Relaxed structures from a DFT study of interstitial H near the interface of SiO2 on 4H-SiC(1-100)

They can include metastable forms and reference structures, such as a clean host or a free molecule. Learned potentials proposed many of the starting structures, and made any amorphous part.

A periodic cell (C80H5O69Si112, net moment 1 μB), relaxed in r2SCAN:
266
Lattice="12.3112 0 0 0 10.0772 0 -0.1149 0.7693 25.09" pbc="T T T"
Si 7.626 5.161 0.188
Si 4.532 5.273 0.173
C 7.763 7.067 0.203
C 1.493 7.18 0.24
C 4.608 7.187 0.154
H 3.038 10.026 0.174
Si 1.482 5.289 0.312
Si 10.752 5.14 0.35
C 10.744 7.032 0.372
Si 6.098 2.688 1.138
Si 3.03 2.779 1.123
C 9.156 4.538 1.129
C 6.078 4.572 1.053
Si 3.059 7.759 1.131
Si 6.165 7.769 1.054
Si 12.297 2.649 1.16
Si 9.187 2.694 1.227
C 12.303 4.534 1.175
C 3.037 4.673 1.184
Si 9.216 7.755 1.198
Si 12.283 7.758 1.184
C 3.046 9.628 1.199
C 12.236 9.636 1.193
C 6.17 9.652 1.16
C 9.195 9.65 1.179
Si 1.501 0.192 2.042
Si 4.595 0.201 2.022
C 1.53 2.085 2.032
C 4.554 2.099 2.005
Si 7.667 0.186 2.09
Si 10.725 0.183 2.097
C 7.635 2.083 2.068
C 10.745 2.078 2.073
Si 3.047 5.248 2.948
Si 6.111 5.214 2.876
Si 9.182 5.209 2.916
Si 12.284 5.199 2.949
C 3.055 7.136 2.919
C 6.149 7.114 2.854
C 9.208 7.106 2.948
C 12.286 7.1 2.943
Si 1.514 2.704 3.817
Si 4.572 2.707 3.799
Si 7.652 2.703 3.829
Si 10.742 2.701 3.836
C 1.512 4.594 3.842
C 4.586 4.598 3.806
C 7.645 4.591 3.802
C 10.728 4.588 3.817
Si 1.514 7.745 3.825
Si 4.604 7.75 3.784
Si 7.664 7.733 3.812
Si 10.748 7.73 3.837
C 1.5 9.633 3.822
C 4.596 9.638 3.805
C 7.668 9.621 3.847
C 10.736 9.618 3.854
Si 3.048 0.181 4.7
Si 6.124 0.184 4.709
Si 9.203 0.179 4.735
Si 12.28 0.182 4.723
C 3.044 2.078 4.701
C 6.112 2.078 4.693
C 9.2 2.077 4.719
C 12.282 2.079 4.712
Si 1.504 5.223 5.617
Si 4.587 5.224 5.584
Si 7.657 5.223 5.587
Si 10.734 5.222 5.598
C 1.509 7.118 5.609
C 4.596 7.121 5.573
C 7.665 7.115 5.59
C 10.744 7.113 5.61
Si 3.04 2.702 6.474
Si 6.121 2.701 6.462
Si 9.206 2.702 6.494
Si 12.273 2.704 6.486
C 3.05 4.593 6.496
C 6.118 4.589 6.467
C 9.201 4.592 6.484
C 12.266 4.593 6.499
Si 3.056 7.739 6.484
Si 6.131 7.742 6.475
Si 9.204 7.74 6.492
Si 12.277 7.739 6.504
C 3.044 9.628 6.48
C 6.128 9.629 6.482
C 9.209 9.628 6.506
C 12.277 9.627 6.499
C 4.585 2.075 7.331
C 1.494 2.077 7.361
C 7.66 2.077 7.357
C 10.746 2.085 7.399
Si 1.503 10.259 7.378
Si 4.586 10.256 7.357
Si 7.668 10.26 7.375
Si 10.747 10.263 7.399
Si 6.118 5.221 8.237
C 6.14 7.113 8.246
Si 3.05 5.219 8.284
Si 9.204 5.225 8.266
Si 12.258 5.223 8.285
C 3.057 7.114 8.272
C 9.206 7.118 8.27
C 12.269 7.115 8.291
Si 1.483 2.694 9.132
Si 4.589 2.701 9.085
Si 7.659 2.704 9.127
C 7.651 4.592 9.102
Si 4.617 7.728 9.146
C 4.591 9.612 9.126
C 7.675 9.63 9.148
Si 10.746 2.71 9.19
C 1.485 4.585 9.153
C 4.604 4.59 9.171
C 10.723 4.602 9.214
Si 1.509 7.739 9.157
Si 7.67 7.745 9.155
Si 10.726 7.745 9.188
C 1.497 9.626 9.159
C 10.751 9.634 9.179
C 3.048 2.044 9.918
C 6.105 2.066 9.965
C 9.191 2.076 10.027
Si 3.055 10.223 10.014
Si 6.124 10.26 10
C -0.02 2.094 10.113
Si -0.029 10.267 10.089
Si 9.211 10.27 10.052
Si 1.479 5.231 10.922
Si 7.642 5.231 10.85
C 1.513 7.123 10.937
C 4.658 7.109 10.933
C 7.675 7.129 10.941
Si 4.643 5.216 10.986
Si 10.713 5.254 11.023
C 10.706 7.147 10.998
Si 3.03 2.695 11.617
Si 6.062 2.672 11.719
Si 9.204 2.682 11.8
C 3.029 4.584 11.75
C 9.116 4.558 11.78
Si 3.105 7.693 11.781
Si -0.036 7.759 11.816
Si 6.168 7.797 11.835
C 3.068 9.564 11.8
C 6.132 9.671 11.768
C 9.215 9.689 11.843
Si -0.021 2.75 11.931
C 6.201 4.545 11.863
C -0.05 4.645 11.931
Si 9.17 7.812 11.881
C -0.026 9.622 11.888
C 4.509 2.085 12.597
C 7.598 2.111 12.637
C 1.605 2.045 12.652
C 10.729 2.084 12.722
Si 1.561 10.218 12.693
Si 4.585 10.271 12.659
Si 7.642 10.323 12.68
Si 10.754 10.288 12.798
O 8.692 4.939 13.153
O 3.276 6.922 13.236
O 12.233 7.1 13.319
Si 7.148 4.444 13.529
Si 2.984 5.33 13.458
O 6.374 7.487 13.464
O 8.966 7.556 13.514
Si 0.075 5.5 13.618
H 10.661 2.475 13.747
O 7.302 2.83 13.891
O 2.114 2.518 13.953
Si 3.758 2.768 14.13
H 4.62 9.813 14.063
O 1.556 5.242 14.201
O 1.71 9.717 14.227
O 7.601 9.712 14.195
O 3.999 4.396 14.331
Si 7.646 8.082 14.341
O 10.81 9.824 14.371
O 11.37 5.074 14.796
O 6.641 5.117 14.871
O 4.186 2.068 15.496
O 2.775 7.737 15.741
Si 1.742 8.994 15.669
O 7.634 7.801 15.934
Si 11.172 9.398 15.898
O 0.22 8.506 15.961
O 11.008 3.074 16.444
Si 11.307 4.664 16.359
Si 6.087 5.161 16.387
O 5.052 6.41 16.444
O 9.94 8.657 16.602
O 11.503 0.597 16.817
Si 3.97 7.527 16.829
O 2.258 10.091 16.76
Si 4.174 2.838 16.922
O 5.464 3.783 16.961
O 2.931 3.862 17.082
O 0.415 4.923 17.139
O 10.073 5.423 17.055
O 4.607 9.028 17.092
Si 8.492 8.335 17.243
O 7.383 5.285 17.292
Si 11.686 2.023 17.471
O 0.924 2.418 17.714
Si 3.57 10.149 17.726
Si 1.511 3.926 17.832
O 4.146 1.575 17.943
Si 8.776 5.518 18.022
O 7.764 9.623 17.965
O 3.24 7.102 18.218
O 8.667 7.131 18.352
O 11.021 2.147 18.933
O 8.843 4.318 19.134
O 3.18 9.59 19.2
O 1.794 4.338 19.369
Si 8.016 10.184 19.502
H 10.751 5.869 19.593
Si 3.335 8.01 19.561
O 9.594 9.779 19.612
O 7.878 1.761 19.796
O 4.821 7.764 20.137
Si 8.542 3.225 20.323
O 11.71 8.164 20.348
Si 11.274 2.162 20.534
O 2.098 7.599 20.489
O 7.019 9.294 20.478
Si 10.676 9.373 20.74
Si 1.206 4.336 20.874
O 0.192 3.084 21.018
O 11.535 10.72 21.044
O 9.896 2.784 21.105
O 0.401 5.738 21.084
Si 0.62 7.346 21.082
Si 6.109 8.05 21.066
O 6.929 6.656 21.237
O 7.777 4.164 21.444
O 2.44 4.135 21.94
O 9.678 8.97 21.938
Si 7.799 5.634 22.163
O 9.238 6.419 22.348
O 5.485 8.324 22.527
O 0.613 7.902 22.585
Si 9.373 7.887 23.065
O 2.935 8.962 23.116
Si 2.744 4.501 23.488
Si 4.474 8.921 23.613
O 7.311 5.461 23.714
Si 1.407 8.793 23.651
O 0.773 10.308 23.689
O 4.969 10.486 23.735
O 4.095 5.412 23.752
O 7.647 0.895 23.858
O 10.495 0.868 23.889
O 1.46 5.417 23.902
O 7.995 8.238 23.899
H 10.694 5.49 24.031
O 10.648 8.124 24.045
Si 11.983 1.037 24.566
Si 6.171 1.112 24.554
Si 9.07 1.202 24.6
O 2.858 3.255 24.566
O 5.958 2.722 24.747
O -0.094 2.656 24.768
O 9.08 2.825 24.814

A periodic cell (C80H5O69Si112, charge +1), relaxed in r2SCAN:
266
Lattice="12.3112 0 0 0 10.0772 0 -0.1149 0.7693 25.09" pbc="T T T"
C 4.617 7.199 0.142
Si 7.634 5.171 0.182
Si 4.542 5.285 0.166
C 7.77 7.075 0.198
C 1.501 7.187 0.229
H 3.045 10.038 0.168
Si 10.761 5.149 0.342
Si 1.491 5.296 0.302
C 10.753 7.042 0.364
C 6.086 4.582 1.045
Si 6.173 7.78 1.048
Si 6.107 2.698 1.133
Si 3.039 2.788 1.116
C 9.164 4.547 1.12
Si 3.067 7.769 1.122
Si -0.005 2.656 1.151
Si 9.195 2.702 1.219
C 0.001 4.542 1.165
C 3.046 4.682 1.174
Si 9.224 7.765 1.191
Si 12.292 7.766 1.176
C 3.053 9.637 1.191
C 12.244 9.644 1.186
C 6.178 9.662 1.153
C 9.202 9.659 1.172
Si 1.509 0.201 2.035
Si 4.602 0.21 2.016
C 1.539 2.093 2.024
C 4.562 2.108 1.999
Si 7.674 0.196 2.084
Si 10.733 0.192 2.089
C 7.644 2.093 2.062
C 10.753 2.087 2.065
C 6.157 7.123 2.847
Si 6.119 5.224 2.869
Si 9.19 5.218 2.909
Si 12.293 5.207 2.94
Si 3.054 5.256 2.939
C 3.063 7.144 2.91
C 9.216 7.114 2.941
C 12.295 7.108 2.936
Si 1.522 2.712 3.809
Si 4.579 2.716 3.792
Si 7.66 2.712 3.823
Si 10.75 2.709 3.828
C 1.52 4.602 3.834
C 4.594 4.606 3.799
C 7.653 4.6 3.796
C 10.736 4.597 3.809
Si 7.672 7.742 3.804
Si 10.756 7.738 3.829
Si 1.522 7.753 3.816
Si 4.611 7.759 3.776
C 1.508 9.641 3.816
C 4.603 9.647 3.799
C 7.676 9.63 3.841
C 10.744 9.627 3.848
Si 3.055 0.19 4.692
Si 6.131 0.193 4.701
Si 9.211 0.188 4.727
Si 12.288 0.19 4.715
C -0.021 2.088 4.706
C 3.051 2.086 4.696
C 6.12 2.086 4.687
C 9.208 2.085 4.713
Si 1.511 5.232 5.609
Si 4.594 5.233 5.576
Si 7.664 5.231 5.579
Si 10.743 5.23 5.589
C 1.517 7.126 5.602
C 4.603 7.129 5.567
C 7.673 7.123 5.584
C 10.752 7.121 5.604
Si -0.03 2.712 6.479
Si 3.047 2.711 6.466
Si 6.128 2.709 6.454
Si 9.214 2.711 6.486
C 3.057 4.601 6.491
C 6.125 4.597 6.461
C 9.209 4.6 6.478
C 12.274 4.601 6.494
Si -0.026 7.748 6.495
Si 3.062 7.747 6.475
Si 9.212 7.748 6.483
Si 6.138 7.75 6.466
C -0.026 9.635 6.494
C 3.051 9.636 6.476
C 6.135 9.637 6.477
C 9.217 9.637 6.5
C 4.592 2.083 7.326
Si 4.593 10.265 7.349
C 1.5 2.085 7.358
C 7.668 2.085 7.351
C 10.755 2.093 7.396
Si 1.51 10.267 7.37
Si 7.675 10.268 7.365
Si 10.755 10.271 7.39
Si 6.125 5.229 8.228
C 6.146 7.121 8.241
Si 3.056 5.227 8.276
Si 9.212 5.232 8.256
Si 12.265 5.23 8.276
C -0.035 7.123 8.286
C 3.063 7.122 8.268
C 9.214 7.126 8.265
Si 1.49 2.702 9.126
Si 4.595 2.709 9.076
Si 7.666 2.712 9.117
C 7.659 4.599 9.095
Si 4.622 7.737 9.136
Si 7.677 7.753 9.144
C 4.598 9.62 9.121
C 7.682 9.638 9.143
Si 10.755 2.718 9.183
C 1.491 4.593 9.151
C 4.61 4.598 9.166
C 10.731 4.609 9.209
Si 1.515 7.747 9.15
Si 10.734 7.753 9.177
C 1.503 9.634 9.158
C 10.759 9.642 9.176
C 3.055 2.052 9.917
C 6.112 2.074 9.958
C 9.199 2.083 10.023
Si 3.063 10.232 10.005
Si 6.13 10.269 9.989
Si 9.218 10.278 10.039
C -0.013 2.102 10.115
Si -0.022 10.275 10.081
Si 7.65 5.237 10.838
Si 1.486 5.239 10.916
C 1.517 7.13 10.937
C 4.662 7.117 10.929
C 7.681 7.137 10.937
Si 4.648 5.223 10.976
Si 10.719 5.26 11.013
C 10.715 7.153 10.995
Si 3.04 2.704 11.613
Si 6.069 2.681 11.707
C 3.035 4.592 11.75
Si 9.21 2.691 11.791
C 9.124 4.567 11.775
Si 3.11 7.699 11.776
Si -0.029 7.764 11.813
Si 6.17 7.805 11.82
C 3.075 9.572 11.796
C 6.138 9.679 11.763
C 9.219 9.695 11.838
Si -0.011 2.756 11.93
C 6.209 4.554 11.854
C -0.047 4.652 11.933
Si 9.178 7.816 11.864
C -0.021 9.628 11.893
C 4.52 2.096 12.594
C 7.605 2.123 12.631
C 1.617 2.054 12.657
C 10.734 2.087 12.727
Si 1.573 10.23 12.679
Si 4.593 10.282 12.651
Si 7.645 10.339 12.664
Si 10.753 10.294 12.773
O 8.7 4.952 13.149
O 3.276 6.931 13.238
O 12.231 7.111 13.328
Si 7.154 4.45 13.507
Si 2.989 5.337 13.453
O 6.377 7.501 13.461
O 8.981 7.567 13.512
Si 0.082 5.508 13.61
H 10.655 2.484 13.748
O 7.313 2.842 13.887
O 2.131 2.513 13.966
Si 3.776 2.777 14.129
H 4.626 9.825 14.058
O 1.559 5.249 14.203
O 1.709 9.727 14.224
O 7.614 9.731 14.19
O 4 4.408 14.339
Si 7.652 8.104 14.301
O 10.782 9.8 14.379
O 6.637 5.134 14.847
O 11.38 5.103 14.818
O 4.241 2.085 15.492
O 2.837 7.762 15.746
Si 1.833 9.035 15.664
O 7.693 7.842 15.917
Si 11.251 9.466 15.866
O 0.284 8.601 16.028
Si 11.341 4.718 16.381
Si 6.134 5.157 16.372
O 5.141 6.436 16.49
O 10.885 3.175 16.554
O 10.09 8.435 16.663
O 2.347 10.135 16.742
O 11.269 0.647 16.837
Si 4.026 7.535 16.847
H 10.42 7.503 16.757
Si 4.225 2.836 16.924
O 5.497 3.809 16.987
O 2.947 3.812 17.094
O 0.461 4.922 17.132
O 10.198 5.647 17.111
O 4.674 9.029 17.116
O 7.501 5.236 17.203
Si 8.405 8.336 17.281
Si 11.601 2.069 17.503
O 0.866 2.395 17.611
Si 3.641 10.16 17.739
Si 1.52 3.875 17.819
O 7.843 9.699 17.923
O 4.235 1.577 17.95
Si 8.822 5.53 18.022
O 3.264 7.109 18.215
O 8.618 7.147 18.366
O 11.04 2.164 18.995
O 8.969 4.364 19.137
O 3.199 9.6 19.192
O 1.772 4.242 19.364
Si 8.058 10.235 19.511
Si 3.347 8.019 19.561
O 9.623 9.785 19.599
O 7.932 1.808 19.768
O 4.84 7.783 20.123
Si 8.592 3.266 20.331
O 11.704 8.153 20.331
O 7.028 9.329 20.418
O 2.097 7.607 20.466
Si 11.292 2.164 20.602
Si 10.688 9.367 20.753
Si 1.217 4.324 20.885
O 0.406 5.731 21.03
O 9.909 2.8 21.149
O 0.208 3.076 21.088
Si 0.624 7.339 21.069
Si 6.122 8.086 21.058
O 11.543 10.711 21.069
O 6.958 6.703 21.221
O 7.787 4.214 21.396
O 2.466 4.157 21.928
O 9.663 8.977 21.925
Si 7.81 5.67 22.157
O 9.257 6.434 22.334
O 5.501 8.375 22.508
O 0.619 7.902 22.566
Si 9.381 7.897 23.067
O 2.942 8.964 23.097
Si 2.762 4.514 23.485
Si 1.413 8.796 23.641
Si 4.478 8.941 23.608
O 4.111 5.426 23.742
O 7.318 5.479 23.699
O 0.773 10.308 23.674
O 4.966 10.507 23.733
O 7.652 0.903 23.848
O 10.5 0.877 23.878
O 1.471 5.427 23.889
O 8.001 8.241 23.891
H 10.703 5.503 24.021
O 10.66 8.139 24.035
Si 11.99 1.042 24.559
Si 6.177 1.125 24.55
Si 9.076 1.212 24.595
O 2.871 3.266 24.556
O 5.97 2.736 24.74
O -0.085 2.662 24.758
O 9.085 2.834 24.806

A periodic cell (C80H5O69Si112, charge +1), relaxed in r2SCAN:
266
Lattice="12.3112 0 0 0 10.0772 0 -0.1149 0.7693 25.09" pbc="T T T"
Si 7.626 5.171 0.188
Si 4.533 5.278 0.174
C 7.764 7.073 0.204
C 1.496 7.186 0.234
C 4.61 7.192 0.157
H 3.04 10.034 0.171
Si 10.756 5.147 0.347
Si 1.485 5.295 0.31
C 10.749 7.04 0.37
C 6.081 4.576 1.046
Si 6.102 2.691 1.134
Si 3.033 2.784 1.122
C 9.157 4.544 1.12
Si 3.06 7.766 1.133
Si 6.167 7.776 1.057
Si 9.191 2.699 1.223
Si 12.301 2.654 1.157
C -0.005 4.54 1.169
C 3.039 4.678 1.18
Si 9.22 7.763 1.198
Si 12.288 7.765 1.183
C 3.049 9.634 1.195
C 12.241 9.642 1.19
C 6.173 9.658 1.155
C 9.199 9.657 1.175
Si 1.505 0.198 2.041
Si 4.598 0.207 2.021
C 1.534 2.091 2.029
C 4.558 2.104 2.002
Si 7.671 0.193 2.088
Si 10.73 0.19 2.095
C 7.639 2.089 2.064
C 10.748 2.085 2.069
Si 6.115 5.219 2.874
Si 9.185 5.216 2.913
Si 12.288 5.205 2.947
Si 3.05 5.253 2.946
C 3.058 7.141 2.917
C 6.153 7.119 2.852
C 9.212 7.112 2.945
C 12.291 7.106 2.94
Si 1.518 2.71 3.816
Si 4.576 2.713 3.797
Si 7.656 2.709 3.827
Si 10.746 2.707 3.833
C 1.516 4.599 3.839
C 4.59 4.603 3.803
C 7.649 4.597 3.798
C 10.732 4.594 3.813
Si 7.668 7.739 3.81
Si 10.752 7.736 3.835
Si 1.517 7.751 3.824
Si 4.607 7.756 3.782
C 1.505 9.639 3.82
C 4.6 9.644 3.802
C 7.673 9.627 3.844
C 10.74 9.625 3.851
Si 3.052 0.188 4.698
Si 6.128 0.19 4.707
Si 9.207 0.185 4.733
Si 12.284 0.188 4.721
C 3.049 2.084 4.699
C 6.117 2.084 4.69
C 9.204 2.083 4.716
C 12.285 2.086 4.71
Si 1.508 5.23 5.615
Si 4.591 5.23 5.582
Si 7.661 5.229 5.584
Si 10.739 5.228 5.595
C 1.514 7.124 5.607
C 4.601 7.127 5.571
C 7.67 7.121 5.588
C 10.748 7.119 5.608
Si 3.045 2.708 6.472
Si 6.126 2.707 6.46
Si 9.21 2.709 6.492
Si 12.278 2.71 6.484
C 3.055 4.599 6.495
C 6.122 4.595 6.465
C 9.206 4.598 6.482
C 12.27 4.599 6.497
Si -0.029 7.746 6.501
Si 3.06 7.745 6.481
Si 6.135 7.748 6.472
Si 9.209 7.747 6.489
C -0.029 9.634 6.498
C 3.049 9.634 6.479
C 6.133 9.635 6.481
C 9.214 9.635 6.504
C 4.59 2.081 7.33
C 1.498 2.083 7.36
C 7.665 2.083 7.356
C 10.751 2.091 7.399
Si 1.508 10.266 7.375
Si 4.59 10.263 7.355
Si 7.672 10.266 7.372
Si 10.752 10.27 7.395
Si 6.123 5.227 8.234
C 6.144 7.119 8.245
Si 3.055 5.226 8.281
Si 9.209 5.231 8.263
Si 12.263 5.229 8.281
C -0.037 7.122 8.289
C 3.062 7.12 8.27
C 9.211 7.124 8.269
Si 1.488 2.701 9.129
Si 4.594 2.707 9.083
Si 7.664 2.71 9.124
C 7.656 4.597 9.102
Si 4.621 7.735 9.141
C 4.597 9.619 9.127
C 7.679 9.636 9.148
Si 10.752 2.717 9.188
C 1.491 4.591 9.153
C 4.609 4.596 9.171
C 10.728 4.608 9.213
Si 1.514 7.747 9.153
Si 7.675 7.751 9.15
Si 10.732 7.752 9.182
C 1.502 9.633 9.159
C 10.756 9.641 9.178
C 3.053 2.05 9.919
C 6.111 2.073 9.967
C 9.196 2.082 10.028
Si 3.06 10.23 10.011
Si 6.128 10.266 9.998
Si 9.215 10.276 10.047
C -0.015 2.102 10.114
Si -0.024 10.275 10.084
Si 7.649 5.236 10.847
Si 1.486 5.239 10.919
C 1.519 7.13 10.936
C 4.662 7.115 10.933
C 7.681 7.135 10.941
Si 4.647 5.222 10.983
Si 10.719 5.261 11.018
C 10.714 7.153 10.996
Si 3.037 2.703 11.615
Si 6.067 2.678 11.718
Si 9.21 2.688 11.798
C 3.035 4.591 11.753
C 9.124 4.564 11.78
Si 3.109 7.7 11.78
Si -0.028 7.769 11.811
Si 6.169 7.801 11.826
C 3.072 9.572 11.801
C 6.137 9.675 11.773
C 9.218 9.694 11.844
Si -0.014 2.758 11.93
C 6.208 4.553 11.868
C -0.045 4.654 11.933
Si 9.179 7.816 11.87
C -0.021 9.631 11.887
C 4.516 2.092 12.599
C 7.604 2.117 12.642
C 1.612 2.057 12.654
C 10.735 2.089 12.724
Si 1.566 10.231 12.686
Si 4.589 10.278 12.659
Si 7.647 10.33 12.678
Si 10.758 10.294 12.785
O 8.704 4.942 13.157
O 3.28 6.93 13.24
O 12.244 7.115 13.321
Si 7.16 4.447 13.523
Si 2.99 5.338 13.456
O 6.376 7.482 13.466
O 8.977 7.555 13.513
Si 0.087 5.516 13.609
H 10.662 2.48 13.748
O 7.31 2.836 13.899
O 2.124 2.526 13.959
Si 3.767 2.779 14.128
H 4.623 9.823 14.066
O 1.562 5.248 14.207
O 1.704 9.742 14.229
O 7.61 9.711 14.201
O 4.01 4.41 14.338
Si 7.652 8.082 14.309
O 10.796 9.816 14.367
O 11.377 5.112 14.805
O 6.691 5.122 14.891
O 4.205 2.088 15.501
O 2.786 7.765 15.739
Si 1.761 9.027 15.666
O 7.666 7.811 15.932
Si 11.2 9.438 15.883
O 0.237 8.548 15.989
Si 11.335 4.72 16.362
Si 6.073 5.174 16.371
O 5.069 6.438 16.435
O 10.956 3.155 16.509
O 9.982 8.673 16.643
O 11.469 0.662 16.78
Si 3.977 7.55 16.824
O 2.28 10.121 16.759
Si 4.185 2.851 16.925
O 5.48 3.803 16.98
O 2.942 3.875 17.09
O 10.094 5.526 17.069
O 4.625 9.043 17.102
O 0.43 4.969 17.151
Si 8.496 8.46 17.16
O 7.366 5.355 17.322
Si 11.667 2.067 17.48
O 0.905 2.458 17.703
Si 3.585 10.167 17.732
Si 1.522 3.955 17.837
O 4.169 1.591 17.951
Si 8.79 5.407 17.977
O 7.753 9.65 17.969
O 3.252 7.109 18.21
O 8.684 7.153 18.404
O 11.009 2.137 18.947
O 8.902 4.303 19.134
O 3.184 9.598 19.199
H 8.247 7.338 19.256
O 1.803 4.352 19.373
Si 8.016 10.215 19.525
Si 3.317 8.016 19.555
O 9.577 9.749 19.607
O 7.887 1.778 19.81
O 4.803 7.767 20.146
O 11.672 8.139 20.344
Si 8.566 3.224 20.359
O 7.013 9.281 20.442
Si 11.292 2.158 20.546
O 2.067 7.597 20.457
Si 10.675 9.367 20.751
Si 1.212 4.344 20.88
O 0.211 3.078 21.011
O 11.534 10.71 21.037
O 9.913 2.783 21.128
O 0.374 5.73 21.068
Si 0.601 7.337 21.078
Si 6.082 8.058 21.078
O 6.987 6.693 21.155
O 7.788 4.201 21.418
O 2.446 4.151 21.938
O 9.654 8.986 21.934
Si 7.81 5.665 22.161
O 9.248 6.444 22.321
O 5.497 8.297 22.545
O 0.611 7.915 22.569
Si 9.378 7.904 23.075
O 2.943 8.954 23.102
Si 2.749 4.511 23.492
Si 1.411 8.797 23.647
Si 4.474 8.918 23.625
O 4.101 5.423 23.747
O 7.301 5.498 23.692
O 0.776 10.312 23.679
O 4.987 10.477 23.717
O 7.655 0.9 23.849
O 10.5 0.875 23.881
O 1.463 5.428 23.895
O 7.995 8.237 23.894
H 10.696 5.506 24.024
O 10.656 8.137 24.039
Si 11.989 1.042 24.565
Si 6.178 1.114 24.552
Si 9.077 1.209 24.6
O 2.862 3.263 24.561
O 5.963 2.724 24.74
O -0.089 2.662 24.762
O 9.082 2.832 24.807
